Relaxed structures: amorphous Ti37La32Zr31 oxide

A learned potential made each cell by melting and quenching, and DFT then relaxed it at 0 K.

A cell of the glass, with its volume free (La12O66Ti13Zr11), relaxed in r2SCAN+rVV10:
102
Lattice="10.9735 0 0 0 10.9735 0 0 0 10.9735" pbc="T T T"
La 0.08 0.747 0.087
O 2.71 4.389 0.248
La 3.418 9.317 0.237
Zr 7.011 1.373 0.526
O 7.331 7.772 0.472
O 9.181 5.041 0.668
La 0.279 6.726 0.657
Ti 8.466 9.122 0.928
O 5.231 0.067 0.989
O 2.316 0.432 0.962
O 5.795 3.032 0.993
La 6.691 5.332 1.192
O 8.825 2.023 1.269
O 1.335 8.794 1.521
O 2.764 6.551 1.668
O 9.967 10.396 1.742
Zr 10.114 3.542 1.881
O 9.658 7.834 2.105
O 0.434 1.941 2.156
O 3.26 2.816 2.219
O 0.739 4.868 2.343
Ti 2.718 4.864 2.281
O 4.081 9.082 2.433
O 7.465 9.525 2.562
O 6.676 1.229 2.671
O 4.654 4.826 2.83
Ti 0.046 9.252 2.754
Zr 5.601 10.345 2.929
Zr 2.109 1.181 3.01
Zr 5.191 2.686 3.022
O 6.92 6.657 3.088
La 8.817 0.603 3.4
O 6.976 3.902 3.502
O 9.485 5.351 3.51
Zr 2.894 7.771 3.498
O 4.246 0.844 3.78
O 9.621 2.831 3.847
Zr 8.605 7.458 3.837
O 0.777 7.606 3.795
O 0.89 10.592 3.763
O 2.384 5.598 4.072
Ti 0.245 5.746 4.292
O 9.574 9.314 4.258
Zr 5.712 5.627 4.429
O 4.661 7.323 4.417
O 1.876 2.354 4.619
Ti 8.385 4.056 4.67
O 6.404 10.777 4.976
O 5.053 3.005 5.07
O 2.758 8.885 5.148
O 7.399 8.191 5.444
O 7.497 5.543 5.523
O 9.943 6.852 5.467
O 0.401 4.547 5.576
O 9.104 0.432 5.85
Ti 4.949 1.235 5.819
La 10.955 2.111 5.789
La 0.516 9.009 5.914
Ti 7.918 9.932 5.987
La 2.794 4.25 6.08
O 8.307 3.075 6.158
O 4.742 5.448 6.253
La 4.3 7.96 6.614
O 2.124 6.849 6.847
O 1.203 0.191 6.944
O 3.425 2.075 6.906
O 4.206 10.673 6.904
Zr 8.39 6.991 6.984
O 9.309 8.957 6.981
O 6.097 1.603 7.126
O 7.21 10.243 7.65
La 6.379 4.28 7.673
O 6.36 6.837 7.668
Ti 2.594 0.784 7.855
O 8.72 5.213 7.902
La 8.47 1.442 8.042
O 10.626 2.938 8.023
O 0.367 8.216 8.348
Ti 1.289 6.558 8.421
O 2.123 4.749 8.466
Zr 5.455 10.824 8.549
O 8.403 7.792 8.928
Ti 9.815 9.084 8.925
O 10.029 10.899 8.993
O 1.846 1.99 9.219
Ti 0.766 3.574 9.237
O 4.568 4.117 9.214
O 5.138 8.921 9.226
O 3.508 0.052 9.382
O 10.881 5.518 9.463
Zr 6.49 7.428 9.618
O 6.02 1.377 9.695
O 8.205 3.049 9.667
Ti 8.931 4.706 9.701
O 2.391 7.056 9.773
O 7.196 5.419 9.87
Ti 3.558 5.383 9.988
O 4.913 6.452 10.671
O 10.031 8.702 10.711
La 3.773 2.126 10.807
O 10.923 3.185 10.826
O 7.914 10.567 10.904

A cell of the glass, with its volume free (La10O63Ti13Zr11), relaxed in r2SCAN+rVV10:
97
Lattice="10.9215 0 0 0 10.9215 0 0 0 10.9215" pbc="T T T"
O 5.164 4.617 0.083
Zr 6.962 5.891 0.08
O 10.185 9.346 0.119
O 4.89 1.766 0.499
O 7.599 2.851 0.534
O 9.082 5.66 0.459
O 7.6 10.469 0.55
O 10.354 3.29 1.016
O 2.925 10.837 1.098
O 9.33 0.928 1.379
La 2.978 4.774 1.527
Ti 9.365 9.895 1.563
Ti 8.889 4.351 1.701
O 1.025 7.635 1.702
Zr 0.321 1.625 1.795
O 7.146 5.02 1.951
La 5.227 10.746 2.007
O 2.099 2.622 2.241
O 3.858 8.494 2.244
Zr 1.996 9.289 2.178
O 0.201 10.533 2.445
O 9.069 8.442 2.663
O 4.717 5.887 2.801
O 6.349 8.932 2.908
O 9.611 4.822 3.298
Ti 5.074 7.597 3.305
O 1.591 4.98 3.498
O 10.869 2.312 3.712
La 10.887 6.941 3.806
O 8.022 10.724 3.753
O 3.505 10.805 3.825
O 5.639 1.479 4.028
Ti 1.784 3.264 3.981
O 7.797 2.975 4.087
O 1.548 8.96 4.105
La 6.015 4.528 4.195
Ti 7.762 8.655 4.171
O 3.646 3.269 4.366
O 6.795 7.02 4.383
Ti 7.41 1.199 4.699
Ti 3.973 1.361 4.913
O 4.271 7.868 4.923
La 10.846 10.781 4.946
Zr 9.614 3.454 4.99
O 1.965 1.452 5.162
O 9.598 8.578 5.183
O 9.138 1.447 5.532
Zr 3.094 9.453 5.454
O 0.744 3.644 5.74
O 9.63 5.352 5.926
O 7.245 9.162 5.92
O 1.094 7.033 6.017
O 4.385 10.849 6.197
O 6.419 5.15 6.508
O 6.776 1.148 6.573
O 1.457 9.805 6.649
O 3.824 2.174 6.791
Ti 1.975 2.433 6.827
La 5.782 7.538 6.8
Zr 0.527 5.359 7.018
O 9.881 10.699 7.132
O 8.846 3.202 7.181
Zr 8.954 8.782 7.163
O 3.464 8.408 7.327
Zr 8.541 1.231 7.646
Zr 8.14 5.087 7.63
Ti 1.564 8.059 7.569
O 7.958 7.127 7.743
O 1.932 4.026 7.834
Zr 5.15 0.927 7.93
O 0.947 1.618 7.966
O 10.665 8.253 8.215
O 1.756 6.435 8.383
O 5.643 9.75 8.415
O 10.201 5.232 8.605
O 8.216 9.969 8.737
O 5.082 2.899 8.823
La 3.688 4.988 9.022
La 0.358 10.555 9.131
O 3.512 0.363 9.222
O 4.782 7.074 9.291
O 6.905 1.286 9.37
O 7.242 4.72 9.424
Zr 3.98 8.932 9.414
O 9.537 1.534 9.499
O 1.945 8.805 9.545
La 0.438 3.364 9.784
Ti 6.92 9.451 10.009
Ti 5.889 2.966 10.429
O 2.794 3.098 10.415
La 0.091 7.023 10.402
O 7.351 7.797 10.554
Ti 3.076 1.311 10.748
O 1.086 1.224 10.82
Ti 8.261 1.292 10.808
O 1.678 5.393 10.758
O 5.219 9.52 10.889

A cell of the glass, with its volume free (La12O66Ti13Zr11), relaxed in r2SCAN+rVV10:
102
Lattice="11.2532 0 0 0 11.2532 0 0 0 11.2532" pbc="T T T"
La 6.044 1.49 0.078
O 1.325 10.751 0.181
O 5.546 4.288 0.333
La 0.297 6.065 0.298
Ti 11.136 9.405 0.328
O 9.711 7.922 0.451
Ti 3.122 10.405 0.46
O 3.973 0.673 0.582
O 9.131 5.055 0.797
La 3.988 6.115 0.917
O 3.778 8.508 0.949
Zr 9.571 3.122 0.984
O 7.141 6.792 1.091
O 7.768 0.361 1.22
O 0.177 2.318 1.199
O 7.586 2.928 1.506
Zr 7.052 4.898 1.699
La 8.115 9.281 1.749
O 2.039 5.421 1.88
O 10.682 9.757 2.105
O 3.004 10.312 2.485
O 5.932 9.576 2.602
O 5.185 4.86 2.685
Ti 4.298 8.921 2.69
Ti 7.798 1.283 2.816
O 0.317 7.042 2.789
O 9.485 2.187 2.965
O 5.997 1.516 3.121
O 10.805 4.424 3.146
Zr 0.38 2.334 3.287
O 4.311 7.146 3.297
Ti 1.075 5.339 3.432
O 1.253 0.598 3.49
O 8.226 10.896 3.649
O 1.953 3.568 3.715
O 8.956 8.231 3.714
Zr 10.968 8.621 3.731
O 7.387 5.201 3.762
La 4.252 3.046 3.966
Ti 5.714 6.082 4.123
Ti 2.497 10.837 4.255
O 4.044 9.485 4.566
La 5.891 10.819 4.739
O 3.763 0.904 4.795
O 1.493 9.204 4.753
O 7.847 1.631 5.147
La 9.046 3.867 5.064
O 6.374 7.495 5.084
O 4.553 5.258 5.244
O 1.187 6.202 5.188
O 10.92 2.433 5.288
Ti 8.937 0.033 5.413
O 10.681 10.857 5.403
Zr 8.342 7.749 5.625
La 3.303 7.544 5.686
O 9.462 6.032 5.882
O 10.492 8.301 5.882
O 7.976 9.891 6.103
O 1.807 0.289 6.281
O 5.104 2.841 6.391
Ti 11.207 6.471 6.561
O 2.686 3.391 6.702
Zr 0.025 1.232 6.849
Zr 0.803 9.522 6.795
O 5.226 0.076 6.912
Zr 3.469 1.461 6.945
Ti 4.217 4.531 7.046
O 9.212 0.741 7.251
O 2.737 9.126 7.275
O 8.739 3.595 7.428
La 7.08 1.843 7.529
O 2.929 5.893 7.461
O 0.007 4.937 7.633
O 7.909 7.729 7.616
O 5.763 5.593 7.705
O 0.698 7.646 7.759
O 5.28 8.639 8.082
O 11.251 10.723 8.169
O 1.038 2.205 8.304
Ti 6.341 7.314 8.623
Ti 4.938 10.561 8.642
Zr 1.749 4.325 8.657
La 8.728 9.827 8.652
O 3.836 0.859 8.777
O 3.93 3.905 8.857
Zr 9.596 4.388 9.066
La 2.856 7.794 9.254
O 6.581 11.092 9.271
O 6.478 2.749 9.479
Zr 5.736 4.592 9.612
O 7.668 5.365 9.71
O 9.939 6.306 9.707
O 5.093 6.638 9.989
O 7.506 8.178 10.036
O 3.811 9.871 10.022
O 0.199 4.008 10.055
O 2.256 5.666 10.18
La 0.25 1.218 10.3
O 9.347 2.567 10.333
O 10.004 10.426 10.586
Ti 8.465 6.796 10.817
O 1.061 8.175 10.909

A cell of the glass, with its volume free (La12O66Ti13Zr11), relaxed in r2SCAN+rVV10:
102
Lattice="11.0345 0 0 0 11.0345 0 0 0 11.0345" pbc="T T T"
O 0.705 4.306 0.097
La 5.884 5.47 0.122
La 8.425 1.69 0.194
Ti 2.08 5.543 0.181
La 5.109 9.595 0.247
O 4.565 3.281 0.304
Zr 9.691 4.891 0.581
O 1.67 7.204 0.626
O 9.52 9.184 0.608
O 5.902 0.962 0.694
O 7.819 3.998 0.872
O 7.945 6.723 0.914
O 5.156 7.523 1.298
O 3.391 5.33 1.384
O 2.859 9.689 1.544
O 2.251 1.863 1.621
O 10.071 2.903 1.708
O 0.438 0.19 1.896
O 8.372 0.492 2.241
O 10.122 5.593 2.416
O 6.293 9.653 2.382
Ti 2.493 0.17 2.456
Zr 6.786 7.634 2.55
Zr 9.897 9.984 2.451
La 3.931 3.405 2.666
La 2.908 7.466 2.695
O 0.294 8.487 2.695
Zr 6.4 0.605 2.766
Zr 0.42 2.17 2.858
O 4.225 0.629 3.019
O 6.144 5.642 2.991
La 7.999 4.247 3.245
O 1.574 3.773 3.306
O 8.698 8.386 3.292
O 6.128 2.636 3.422
Zr 10.391 7.057 3.777
O 1.841 0.286 4.168
O 3.724 5.509 4.236
O 5.978 7.754 4.417
O 10.026 10.614 4.41
O 1.269 6.63 4.574
O 8.777 5.889 4.67
O 3.293 8.642 4.651
O 6.519 0.408 4.775
O 10.986 2.072 4.847
Ti 5.363 6.036 4.896
O 8.474 2.71 4.955
Zr 1.823 4.644 5.137
La 4.088 10.747 5.339
La 8.071 9.519 5.363
O 6.231 4.512 5.502
Zr 6.47 2.481 5.58
O 3.15 3.126 5.626
Zr 0.369 0.166 5.777
O 9.907 7.746 5.784
O 0.035 4.344 6.048
Ti 9.823 2.908 6.181
O 1.018 9.276 6.154
Zr 2.441 7.798 6.254
Ti 8.69 6.327 6.467
O 4.505 6.651 6.608
O 7.293 7.369 6.595
O 2.517 0.714 6.851
O 5.152 1.499 6.877
O 2.264 5.706 6.886
O 9.847 10.193 6.953
O 6.665 10.214 7.098
O 8.923 4.478 7.183
O 10.421 1.526 7.313
O 7.619 2.264 7.284
Ti 3.175 2.481 7.346
O 3.599 9.32 7.283
Ti 10.657 8.474 7.455
La 5.676 8.228 8.036
Ti 6.582 0.686 8.06
O 1.686 3.128 8.133
O 4.4 3.808 8.117
Ti 3.817 5.481 8.108
O 9.543 7.016 8.064
O 1.122 7.651 8.071
La 0.278 5.286 8.403
Ti 2.949 10.669 8.574
Ti 9.94 0.093 8.698
Ti 7.952 3.804 8.686
O 1.192 10.804 8.914
O 8.218 0.367 9.082
O 7.352 5.341 9.236
O 10.106 9.233 9.19
O 5.391 0.041 9.274
O 4.782 6.459 9.286
O 3.377 1.429 9.387
O 2.455 5.432 9.462
O 6.626 2.541 9.584
O 9.446 3.554 9.737
O 3.197 9.469 9.908
O 6.895 8.474 10.009
O 10.434 0.853 10.308
Ti 5.081 1.923 10.329
La 1.28 2.153 10.264
Zr 8.767 7.856 10.347
O 10.238 6.4 10.425
La 0.96 9.225 10.859

A cell of the glass, with its volume free (La10O63Ti13Zr11), relaxed in r2SCAN+rVV10:
97
Lattice="10.8237 0 0 0 10.8237 0 0 0 10.8237" pbc="T T T"
Ti 9.716 8.321 0.042
O 2.064 8.576 0.024
Ti 3.265 1.032 0.282
O 5.109 1.238 0.312
O 10.119 6.493 0.377
O 1.15 0.277 0.506
O 7.865 8.761 0.536
O 10.273 2.515 0.809
O 3.77 6.545 0.821
Ti 3.823 8.498 0.751
O 1.385 5.135 1.233
Zr 1.331 3.111 1.272
Ti 8.354 3.337 1.26
O 6.5 3.832 1.261
Ti 5.513 5.4 1.261
La 9.3 0.363 1.422
O 3.375 10.271 1.355
O 10.558 9.046 1.566
Ti 1.522 9.806 1.812
O 3.047 2.072 1.893
Ti 10.315 5.995 2.164
O 5.085 8.574 2.217
O 6.626 6.388 2.273
Zr 6.997 8.456 2.337
O 9.138 4.651 2.423
O 2.446 8.19 2.49
O 8.235 2.093 2.57
O 4.32 4.85 2.627
Zr 2.714 6.21 2.677
La 5.736 2.019 2.793
O 7.228 10.514 2.812
O 9.146 7.16 2.948
O 1.161 3.096 3.316
O 1.502 10.752 3.408
O 0.781 6.098 3.562
O 4.312 0.514 3.784
Zr 2.647 1.712 3.957
Zr 7.785 5.735 3.952
O 6.703 4.015 4.127
O 7.299 8.372 4.347
O 4.186 2.929 4.426
O 3.706 6.616 4.441
La 3.807 9.26 4.376
O 9.478 10.12 4.512
Ti 7.721 10.398 4.58
Zr 4.711 4.777 4.941
La 10.568 7.826 5.142
O 9.221 5.309 5.217
O 6.368 6.185 5.403
O 1.922 8.404 5.372
La 0.63 4.289 5.543
O 7.621 1.181 5.592
O 1.795 2.067 5.8
O 6.374 10.013 5.944
O 2.905 4.851 5.981
La 10.779 0.622 6.092
La 7.785 3.52 6.291
Zr 6.656 7.974 6.378
Zr 2.746 6.925 6.536
O 4.558 8.215 6.514
O 9.998 2.74 6.747
O 0.838 6.394 6.719
O 8.707 8.023 6.725
O 3.508 10.82 6.72
O 5.4 4.047 6.813
O 0.13 9.383 7.286
Ti 7.113 0.36 7.362
O 8.869 10.748 7.644
La 3.113 1.978 7.793
O 7.812 4.988 8.147
O 6.155 6.988 8.121
Ti 9.41 8.972 8.129
Zr 4.308 9.639 8.073
O 7.518 2.045 8.216
O 0.862 0.929 8.327
O 2.579 8.476 8.268
O 6.748 9.335 8.292
O 5.486 0.722 8.434
O 3.572 5.815 8.415
Zr 5.458 5.104 8.512
O 10.671 4.797 8.91
La 9.846 2.3 9.113
Zr 1.232 9.882 9.243
Ti 9.079 5.531 9.326
O 8.517 7.495 9.348
O 0.042 8.019 9.317
O 3.133 0.04 9.428
O 5.307 3.4 9.577
Ti 6.634 7.881 9.646
Ti 6.257 1.89 9.791
La 1.689 6.334 9.756
O 9.846 10.052 9.96
O 4.969 8.728 10.144
O 2.352 2.565 10.318
O 6.141 6.189 10.437
O 8.636 4.236 10.464
O 7.863 1.7 10.79

A cell of the glass, with its volume free (La12O66Ti13Zr11), relaxed in r2SCAN+rVV10:
102
Lattice="11.031 0 0 0 11.031 0 0 0 11.031" pbc="T T T"
O 7.14 2.07 0.041
O 4.176 6.883 0.2
O 3.46 9.517 0.285
O 10.081 2.169 0.397
O 6.119 4.369 0.597
La 6.848 6.5 0.614
O 4.272 1.395 0.844
Zr 1.465 9.261 0.759
La 10.549 6.041 0.876
O 5.887 8.754 1.114
O 1.962 0.326 1.181
O 8.641 8.21 1.21
La 6.428 0.069 1.39
La 3.951 4.424 1.453
O 10.713 9.884 1.516
La 7.911 3.258 1.981
O 8.454 5.533 2.088
O 1.817 5.469 2.281
La 10.986 1.053 2.405
O 2.366 8.261 2.365
Zr 4.434 8.348 2.406
O 5.376 6.397 2.517
O 2.31 2.848 2.553
Zr 3.335 0.945 2.733
O 5.8 2.119 2.7
O 10.431 3.839 2.651
O 8.545 1.028 2.828
O 4.537 10.354 2.839
O 10.867 7.251 2.911
Zr 9.549 8.866 2.93
Ti 1.043 4.023 3.276
O 7.658 9.655 3.523
Ti 1.672 6.934 3.694
O 1.734 0.146 3.751
O 4.827 4.329 4.047
O 10.239 10.405 4.177
O 3.43 6.586 4.348
Ti 5.679 2.646 4.397
Ti 5.414 6.141 4.373
O 5.481 8.195 4.375
O 7.467 3.621 4.502
La 9.283 5.523 4.474
Ti 8.375 0.254 4.582
O 3.967 1.749 4.639
O 9.031 7.815 4.645
O 0.941 5.411 4.661
O 0.841 2.848 4.822
O 1.583 8.208 5.046
O 6.848 1.165 5.103
O 7.11 6.336 5.062
Ti 7.345 8.442 5.107
Zr 1.027 10.087 5.277
O 9.313 1.487 5.74
La 3.042 4.352 5.681
O 8.089 9.932 5.973
O 2.798 10.518 6.168
La 3.959 8.468 6.33
Zr 7.727 2.722 6.399
O 4.977 5.944 6.367
O 5.472 2.774 6.465
O 9.693 3.866 6.463
Zr 4.068 1.061 6.616
Zr 0.144 2.251 6.575
O 0.383 0.235 6.802
O 6.561 8.071 6.931
O 5.194 10.497 6.893
O 2.332 2.281 6.959
Ti 6.578 6.192 7.338
O 8.944 6.52 7.328
O 0.374 8.743 7.45
O 7.485 4.439 7.552
O 2.832 4.721 7.838
La 7.055 10.249 8.041
Ti 9.694 4.79 8.072
Ti 10.168 7.561 8.243
O 7.566 1.667 8.254
O 0.448 3.466 8.261
O 0.101 6.019 8.431
Ti 0.153 10.406 8.486
O 3.735 8.02 8.602
O 4.052 1.748 8.725
Ti 2.659 3.075 8.727
O 10.409 1.084 8.907
O 9.595 9.416 8.936
O 6.064 6.01 9.032
La 5.922 3.495 9.418
O 9.288 3.787 9.571
La 2.488 6.25 9.581
O 1.452 10.292 9.73
O 7.008 8.468 9.815
O 5.171 10.585 9.845
Zr 8.701 1.492 9.988
O 1.787 2.024 10.029
O 9.341 7.121 9.993
Ti 0.167 2.989 10.121
O 3.665 4.027 10.118
Zr 4.867 8.573 10.161
Zr 3.305 0.468 10.446
Ti 8.638 8.83 10.514
O 8.238 10.698 10.698
O 0.862 4.465 10.785
O 0.96 7.592 10.852
